Relaxed structures: amorphous Si86Al14 oxynitride with 40% N

A learned potential made each cell by melting and quenching, and DFT then relaxed it at 0 K.

A cell of the glass, with its volume free (Al5N25O38Si34), relaxed in r2SCAN+rVV10:
102
Lattice="10.6521 0 0 0 10.6521 0 0 0 10.6521" pbc="T T T"
Si 7.929 8.85 0.33
Si 4.006 6.323 0.383
N 5.624 6.664 0.399
Al 7.302 5.908 0.453
N 3.041 1.923 0.657
N 6.288 9.18 0.729
Al 1.167 2.105 0.806
O 8.894 2.27 0.783
Si 5.494 10.589 0.833
O 9.485 5.303 0.942
Si 1.39 7.358 0.927
O 3.821 4.811 0.997
N 3.088 7.689 1.113
O 0.347 8.588 1.117
O 6.575 1.094 1.221
N 8.819 10.141 1.169
Si 8.164 1.08 1.568
Si 6.009 7.775 1.615
N 0.845 0.546 1.655
O 0.723 3.53 1.663
N 7.697 7.418 1.769
Si 10.388 9.946 1.762
O 1.127 6.126 1.931
N 4.176 10.466 1.895
Si 0.066 4.912 2.042
Si 3.643 1.443 2.229
Si 4.508 4.25 2.34
O 5.973 5.014 2.436
Si 3.566 8.819 2.42
O 4.736 2.636 2.521
N 5.08 8.118 3.008
Si 1.456 0.081 3.208
O 8.324 1.176 3.32
Si 8.365 7.591 3.346
O 7.824 3.726 3.426
O 9.959 7.643 3.362
N 2.135 9.113 3.35
O 3.464 4.696 3.456
N 2.635 1.26 3.65
O 10.173 5 3.555
N 10.532 10.025 3.638
Si 6.862 4.979 3.823
O 7.78 6.268 4.079
Si 0.669 8.318 4.116
N 7.715 9.008 4.099
Si 8.216 2.529 4.399
Si 6.04 8.716 4.355
O 1.311 6.789 4.478
Al 8.907 10.363 4.561
Si 0.468 5.431 4.794
O 9.789 2.734 4.872
O 5.291 10.037 4.935
O 1.464 4.165 5.019
Si 3.084 4.38 4.984
O 5.854 4.739 5.003
Si 2.879 1.578 5.364
O 5.918 7.598 5.526
N 3.786 2.98 5.64
N 7.149 2.38 5.697
O 3.326 5.747 5.747
O 0.242 8.584 5.716
O 1.282 1.346 5.814
O 3.361 8.49 5.914
Si 10.421 1.81 6.051
Al 5.606 3.408 6.073
Si 4.341 9.754 6.242
N 9.15 0.68 6.308
N 10.377 5.765 6.339
O 3.512 0.454 6.373
Si 3.217 7.043 6.645
Si 0.233 7.423 6.847
Si 7.785 1.579 7.082
Si 5.799 7.598 7.134
O 0.098 2.907 7.349
O 6.47 0.724 7.561
Si 10.554 4.651 7.627
O 4.534 6.737 7.569
N 1.782 7.17 7.582
N 5.279 9.192 7.594
O 5.863 4.023 7.682
O 7.228 7.157 7.716
O 9.762 7.974 7.883
N 1.534 4.564 8.29
N 7.967 2.492 8.552
Si 1.44 2.924 8.629
Si 8.303 8.003 8.569
Si 6.185 10.19 8.602
O 2.853 2.11 8.669
Si 1.902 6.109 8.929
Si 6.554 3.435 8.986
N 9.613 4.833 9.005
N 7.623 9.442 9.219
O 3.334 6.115 9.599
O 5.019 0.305 9.838
O 0.462 2.415 9.825
O 5.259 2.803 9.805
Si 3.949 1.903 9.904
Al 8.989 3.223 9.91
Si 9.856 6.074 10.129
N 0.797 6.662 10.103
N 8.55 7.254 10.108
O 7.298 4.344 10.201

A cell of the glass, with its volume free (Al6N26O38Si34), relaxed in r2SCAN+rVV10:
104
Lattice="11.2651 0 0 0 11.2651 0 0 0 11.2651" pbc="T T T"
O 4.195 5.187 0.011
N 7.544 10.077 0
Si 4.366 9.88 0.247
O 1.427 4.504 0.3
O 2.851 9.379 0.31
O 4.258 0.27 0.383
O 3.147 2.62 0.399
N 10.341 4.924 0.427
O 0.862 7.168 0.438
Si 6.797 3.273 0.643
Si 0.53 5.695 1.012
O 9.115 0.829 1.137
Al 10.926 1.372 1.097
Si 3.862 4.051 1.107
Si 8.78 4.767 1.076
O 9.783 8.046 1.086
O 1.041 0.213 1.344
Si 6.893 9.389 1.443
Al 4.325 1.652 1.458
N 5.331 3.21 1.47
O 5.281 9.341 1.471
N 8.189 3.26 1.706
O 7.343 7.898 1.819
Si 8.84 7.459 2.236
O 8.796 5.857 2.299
O 3.104 4.626 2.433
Si 8.897 1.994 2.549
O 0.748 5.793 2.593
O 7.461 10.368 2.571
N 10.567 2.132 2.727
O 3.315 1.748 2.914
Si 1.345 10.861 2.881
O 5.344 0.44 3.092
O 0.391 9.557 3.07
O 2.911 10.484 3.073
Si 1.909 5.042 3.479
Si 6.818 0.111 3.624
O 9.359 8.146 3.6
Si 3.801 0.462 3.703
N 8.058 1.294 3.864
O 1.091 0.732 3.998
Si 0.345 2.197 4.068
N 1.147 3.708 4.238
Si 10.456 9.17 4.189
O 9.748 10.573 4.556
N 2.228 6.195 4.7
Al 1.706 7.947 4.858
O 7.033 10.734 5.12
Si 8.539 0.165 5.174
O 3.988 0.374 5.296
N 0.08 8.516 5.414
N 2.971 9.078 5.467
N 11.067 2.32 5.715
Si 0.538 3.962 5.846
Si 3.261 10.539 6.245
O 10.598 4.877 6.398
Si 2.49 5.977 6.4
N 8.931 0.556 6.759
N 1.93 4.414 6.8
O 3.979 6.711 6.762
Si 3.322 8.212 6.939
O 2.095 0.168 6.968
Si 10.187 1.72 6.981
Si 0.171 8.29 7.089
N 1.704 7.405 7.162
O 9.906 7.842 7.509
N 4.06 9.7 7.568
O 0.533 9.616 8.018
Al 10.048 4.566 8.056
Si 7.942 0.368 8.195
O 11.197 0.895 8.202
O 6.943 1.673 8.177
N 9.677 2.768 8.188
Si 1.188 11.069 8.245
Si 1.894 4.149 8.503
N 6.893 10.295 8.491
N 8.715 5.615 8.722
Si 5.131 10.346 8.711
O 2.208 2.612 8.904
Si 9.183 7.242 8.858
O 3.156 5.104 8.95
O 4.748 0.684 9.112
N 0.347 4.546 9.103
O 5.816 5.645 9.2
Si 10.181 1.714 9.411
Si 5.976 1.905 9.454
N 8.99 0.492 9.619
N 4.883 3.119 9.611
N 7.655 7.655 9.647
O 1.928 0.057 9.687
Si 4.546 4.779 9.721
Si 7.343 5.836 9.74
O 10.403 7.504 9.867
Si 6.944 9.188 9.883
Al 3.391 1.938 9.954
N 5.197 9.353 10.093
Si 0.12 3.968 10.668
N 10.979 2.274 10.779
N 6.91 1.737 10.94
O 0.053 9.664 10.992
Si 8.093 0.444 11.098
N 7.455 4.811 11.186
Si 10.92 8.142 11.223
Al 1.567 10.414 11.161

A cell of the glass, with its volume free (Al5N25O38Si34), relaxed in r2SCAN+rVV10:
102
Lattice="10.7093 0 0 0 10.7093 0 0 0 10.7093" pbc="T T T"
Al 4.061 5.248 0.093
O 1.511 8.035 0.289
O 0.592 5.74 0.394
O 8.543 6.958 0.376
N 6.644 8.818 0.433
Si 8.368 8.565 0.498
O 5.611 4.704 0.589
Si 6.199 10.483 0.804
Si 7.047 4.141 0.966
O 6.921 2.567 1.228
N 4.701 0.269 1.266
Si 1.473 6.74 1.295
Si 3.297 10.177 1.461
Si 4.243 7.374 1.617
N 3.083 5.984 1.697
O 9.013 8.832 1.973
N 7.368 0.18 2.082
N 3.307 8.625 2.279
O 5.595 6.919 2.386
Si 7.191 1.763 2.599
N 7.488 4.764 2.585
N 1.881 10.508 2.554
N 0.863 7.281 2.775
Si 8.205 9.767 3.013
Si 1.712 8.792 3.101
Si 6.167 5.663 3.222
N 8.674 2.291 3.296
Si 3.346 5.32 3.289
O 4.843 4.682 3.438
O 3.363 1.894 3.716
O 6.026 2.049 3.688
Si 8.583 3.966 3.714
O 2.123 4.366 3.676
Si 2.036 0.944 3.84
N 10.167 4.617 3.838
O 7.081 8.891 3.785
N 0.639 1.957 3.971
Al 10.471 6.444 4.06
N 9.392 10.355 4.198
Si 9.735 1.351 4.258
Si 0.801 3.639 4.307
O 3.502 6.642 4.252
Si 4.738 1.81 4.601
O 6.703 6.384 4.582
O 0.939 8.852 4.64
N 9.186 7.585 4.815
Si 7.471 7.778 4.879
Si 10.094 9.039 5.125
O 7.89 3.91 5.23
O 2.273 0.131 5.254
O 4.827 0.351 5.314
O 9.469 1.734 5.82
Si 3.887 7.002 5.784
O 4.672 2.824 5.888
O 1.119 3.769 5.948
O 0.213 6.186 6.046
N 4.164 8.676 6.004
Si 3.588 10.292 6.061
O 7.05 8.489 6.312
N 2.775 6.041 6.594
Si 1.343 5.183 6.666
O 6.879 1.746 6.813
Si 7.784 4.35 6.767
O 8.195 5.87 6.841
O 9.983 8.782 6.822
N 5.221 6.671 6.851
Al 9.567 6.931 6.951
Si 5.572 8.338 7.013
Si 8.474 1.628 7.065
Si 5.546 2.621 7.269
N 6.292 4.16 7.565
O 3.377 10.577 7.613
O 8.739 3.213 7.819
N 8.865 0.402 8.062
Si 5.727 5.657 8.09
Si 2.935 6.211 8.261
Al 9.981 9.695 8.412
O 4.742 2.031 8.509
N 1.558 5.115 8.47
O 5.541 8.832 8.561
O 2.683 7.713 8.726
N 9.705 6.334 8.804
O 0.917 9.567 8.813
O 4.231 5.373 8.877
Al 3.447 0.915 8.956
O 2.049 1.952 9.064
N 6.711 6.564 9.181
Si 1.714 3.416 9.541
Si 9.143 3.21 9.637
Si 0.179 5.416 9.567
Si 8.293 0.348 9.675
N 0.026 3.692 9.702
Si 2.011 8.864 9.701
Si 8.25 6.08 9.762
Si 5.818 7.908 9.94
N 9.035 9.547 10.011
O 6.739 0.483 10.103
O 8.953 1.757 10.252
N 8.161 4.424 10.336
O 2.901 10.112 10.376
O 2.783 4.028 10.55
N 4.447 7.238 10.672

A cell of the glass, with its volume free (Al6N24O37Si32), relaxed in r2SCAN+rVV10:
99
Lattice="10.607 0 0 0 10.607 0 0 0 10.607" pbc="T T T"
O 6.864 9.514 0.153
Si 2.16 4.357 0.343
O 0.075 7.013 0.302
Si 5.354 4.03 0.382
O 4.412 9.283 0.381
Si 9.211 7.659 0.639
N 1.807 2.769 0.834
Si 9.082 0.167 0.989
Si 7.839 5.096 1.02
O 2.023 8.558 1.065
Si 5.727 9.143 1.236
Si 1.241 7.173 1.436
O 10.458 0.89 1.489
O 8.491 3.699 1.542
N 6.166 5.005 1.455
N 9.294 9.135 1.541
N 1.931 5.599 1.55
N 3.603 1.131 1.725
N 8.531 6.468 1.733
O 5.971 7.644 1.703
O 7.962 1.061 1.837
Si 2.534 2.342 2.288
Si 5.752 6.274 2.505
Si 8.163 2.497 2.579
O 5.582 10.054 2.568
O 4.213 6.125 2.866
O 3.246 3.66 2.981
Si 2.859 5.25 2.968
N 0.548 7.592 2.966
Si 4.327 0.362 3.067
Si 0.05 1.156 3.093
Si 9.98 8.856 3.109
O 1.553 1.614 3.375
O 6.891 2.979 3.466
Si 8.495 6.501 3.481
N 9.562 2.416 3.57
O 10.33 10.298 3.791
N 6.829 6.246 3.862
O 8.86 8.033 4.013
O 4.867 1.518 4.103
N 9.764 5.461 4.215
O 3.362 10.166 4.166
Si 0.634 6.522 4.331
N 2.082 5.681 4.385
Si 9.969 3.748 4.581
Si 6.006 2.43 4.72
O 0.855 3.405 5.048
Si 6.156 6.651 5.402
O 4.605 6.3 5.492
O 7.076 1.579 5.631
O 0.603 7.472 5.648
O 5.424 3.575 5.722
N 6.451 8.353 5.751
Si 3.127 10.482 5.766
O 8.907 3.566 5.897
Al 3.111 5.507 5.896
Si 1.672 2.796 6.33
N 2.334 1.27 6.352
O 4.671 10.403 6.483
N 6.904 5.736 6.616
Si 8.02 2.315 6.7
Si 7.78 8.578 6.705
O 2.783 3.942 6.757
N 2.253 9.411 6.79
Si 1.51 7.94 6.92
O 9.002 7.66 6.977
Si 5.882 4.432 7.094
Al 8.442 4.944 7.072
O 2.568 6.674 7.125
Si 5.549 9.195 7.055
O 8.948 1.231 7.404
O 0.531 3.056 7.452
N 7.239 3.448 7.743
N 7.127 9.582 7.879
Al 1.993 0.258 7.972
O 4.908 8.084 7.964
N 4.586 4.939 8.1
N 9.842 5.474 8.118
Al 3.917 6.734 8.342
O 0.558 7.95 8.253
Si 9.758 7.166 8.423
O 0.549 0.7 8.737
Si 3.286 3.871 8.734
Si 0.124 4.059 8.682
Si 9.722 1.328 8.888
O 3.273 2.207 8.952
N 1.681 4.518 9.304
N 9.583 2.948 9.426
Al 7.806 3.434 9.53
Si 7.84 9.486 9.465
O 3.044 7.472 9.641
N 8.713 7.959 9.612
O 2.655 10.351 9.672
N 8.805 0.249 9.901
O 7.875 5.115 10.035
O 6.308 2.926 10.359
Si 2.993 8.872 10.404
Al 2.871 1.417 10.549
N 3.837 4.281 10.498

A cell of the glass, with its volume free (Al5N25O36Si33), relaxed in r2SCAN+rVV10:
99
Lattice="10.7254 0 0 0 10.7254 0 0 0 10.7254" pbc="T T T"
Al 8.713 5.459 0.07
Si 6.714 9.53 0.078
Si 4.813 8.041 0.181
O 8.312 9.613 0.343
Si 9.527 8.596 0.683
N 8.631 3.815 0.82
N 4.214 6.762 1.045
N 9.074 7.023 1.135
Si 2.528 6.542 1.231
Al 6.807 3.448 1.281
N 5.72 8.974 1.326
O 0.628 4.238 1.545
Al 3.903 1.731 1.584
Si 9.876 3.604 1.905
O 1.614 7.753 1.875
O 10.296 9.554 1.911
O 3.825 0.02 2.107
O 10.358 2.043 2.159
N 6.025 4.827 2.241
N 2.874 5.235 2.279
Si 4.537 5.669 2.349
O 5.54 2.159 2.351
O 2.632 2.536 2.424
Si 1.871 3.925 2.584
Al 9.789 0.52 2.704
Si 9.082 6.525 2.748
Si 5.067 9.676 2.67
Si 0.679 8.56 2.904
N 9.294 4.828 3.099
O 8.353 1.255 3.46
O 7.621 6.783 3.456
O 6.154 10.615 3.454
N 10.217 7.54 3.621
Si 6.483 5.621 3.712
N 4.024 8.885 3.727
Al 3.099 10.488 3.775
Si 5.581 1.375 3.88
N 4.919 6.271 3.945
N 1.423 9.757 3.866
O 1.3 4.051 4.106
O 4.072 1.088 4.455
O 10.115 0.193 4.553
Si 8.841 4.579 4.726
Si 4.338 7.634 4.799
Si 9.03 1.507 4.918
O 6.497 2.157 4.988
N 7.166 4.702 5.01
N 9.661 3.112 5.187
Si 9.947 7.295 5.314
Si 0.57 9.977 5.316
Si 0.335 4.19 5.362
N 10.006 5.59 5.593
O 5.662 8.216 5.585
O 2.965 7.238 5.745
O 8.464 7.857 5.725
Si 6.497 3.469 6.007
N 0.393 8.375 6.003
O 4.888 3.557 6.295
N 8.539 1.086 6.44
Si 7.013 8.107 6.418
O 1.101 0.195 6.51
O 1.273 4.021 6.642
Si 1.784 7.707 6.817
O 7.238 9.496 7.265
O 6.637 6.881 7.415
N 7.471 3.505 7.543
Si 8.325 10.611 7.632
Si 8.72 2.255 7.726
O 2.623 8.759 7.687
Si 4.426 3.066 7.783
Si 0.413 0.414 8.035
Si 1.264 3.094 7.955
O 9.863 10.083 8.012
N 10.577 2.086 8.052
N 2.848 2.411 8.05
N 0.867 6.828 8.066
O 5.399 1.812 8.218
O 4.976 4.379 8.619
O 8.646 7.699 8.695
N 8.001 1.082 8.824
O 4.025 10.663 8.837
Si 7.113 7.062 8.943
Si 10.199 7.444 8.959
Si 2.863 9.565 9.039
Si 6.564 4.165 9.065
N 1.627 0.107 9.215
O 1.265 4.114 9.206
Si 3.051 1.198 9.264
Si 1.03 5.655 9.353
Si 6.472 1.512 9.458
N 7.268 5.571 9.679
O 10.138 5.886 9.709
N 6.182 8.195 9.809
O 10.585 8.483 10.164
O 3.404 8.617 10.241
N 6.439 2.968 10.282
O 6.147 0.265 10.44
O 1.901 6.236 10.524
O 3.527 1.839 10.637

A cell of the glass, with its volume free (Al5N25O38Si34), relaxed in r2SCAN+rVV10:
102
Lattice="10.6724 0 0 0 10.6724 0 0 0 10.6724" pbc="T T T"
O 1.401 2.105 0.016
Si 4.882 2.047 0.241
N 8.073 4.525 0.538
Si 9.624 3.843 0.629
O 1.758 4.675 0.627
O 4.986 8.866 0.643
O 3.729 3.055 0.671
O 3.774 6.255 0.866
Si 2.182 3.17 0.955
Si 0.309 9.71 1.014
O 9.409 10.054 1.056
Si 8.58 0.783 1.179
N 9.628 2.194 1.306
O 6.201 2.74 1.282
N 4.908 0.742 1.361
O 0.96 0.336 1.795
Si 7.047 4.183 1.798
O 0.922 8.448 1.755
O 10.217 4.742 1.902
Si 4.682 9.797 1.945
O 6.052 5.385 2.012
Si 0.311 1.753 2.301
Si 4.491 5.777 2.275
Si 6.051 1.417 2.426
O 1.613 2.786 2.442
N 7.546 0.61 2.554
O 3.255 9.566 2.66
O 3.864 4.373 2.802
N 7.765 3.635 3.234
Si 10.646 5.595 3.188
O 4.546 7.049 3.206
Al 1.723 9.022 3.237
N 5.624 9.623 3.38
N 1.575 5.751 3.526
O 9.937 6.993 3.509
O 8.296 8.785 3.49
Si 7.234 9.971 3.736
N 10.283 1.758 3.869
O 5.637 2.045 3.858
Al 2.642 4.303 4.017
Si 9.123 3.029 4.15
N 0.217 9.679 4.12
Si 9.704 8.439 4.221
Al 4.455 8.391 4.271
Si 6.669 3.148 4.507
O 10.01 4.485 4.466
O 2.545 8.124 4.626
Si 0.186 0.505 4.948
Si 2.195 6.534 4.939
O 5.818 4.279 5.173
O 1.608 3.552 5.264
N 3.447 5.509 5.286
O 1.791 0.74 5.364
N 8.016 2.51 5.373
N 7.57 10.287 5.464
Si 0.493 4.543 5.84
O 4.994 8.24 5.918
N 9.572 8.263 5.933
N 0.896 6.238 6.092
O 9.811 0.678 6.249
Si 8.106 1.069 6.228
Si 4.65 4.828 6.172
Si 8.221 9.108 6.594
Si 2.701 0.615 6.716
N 4.304 0.715 6.852
O 4.117 3.523 7.018
O 10.279 4.009 7.033
Si 10.653 7.374 6.971
Si 5.618 7.521 7.194
N 5.425 5.817 7.272
N 7.235 7.998 7.396
O 1.681 0.171 7.832
N 7.262 1.102 7.765
O 1.024 8.46 7.82
Si 5.417 0.885 8.107
N 9.745 6.755 8.235
N 8.943 9.573 8.313
Al 0.104 10.297 8.335
O 1.934 2.798 8.39
Al 9.632 4.885 8.383
Si 3.506 3.324 8.5
O 7.924 4.791 8.558
Si 8.42 7.756 8.653
N 4.88 7.603 8.802
Si 8.458 0.634 8.948
Si 4.859 5.882 8.871
N 10.083 1.225 8.951
O 5.487 10.223 9.082
N 4.76 2.144 9.212
N 3.439 4.945 9.158
Si 0.534 2.496 9.319
Si 1.725 8.415 9.345
O 3.049 9.269 9.607
Si 4.658 8.984 9.729
N 10.347 3.904 9.777
Si 7.433 5.438 9.922
O 1.771 6.934 9.919
O 5.841 5.285 10.013
O 7.791 7.076 9.991
O 0.594 9.446 10.044
O 7.76 0.836 10.427
Si 2.677 5.707 10.495
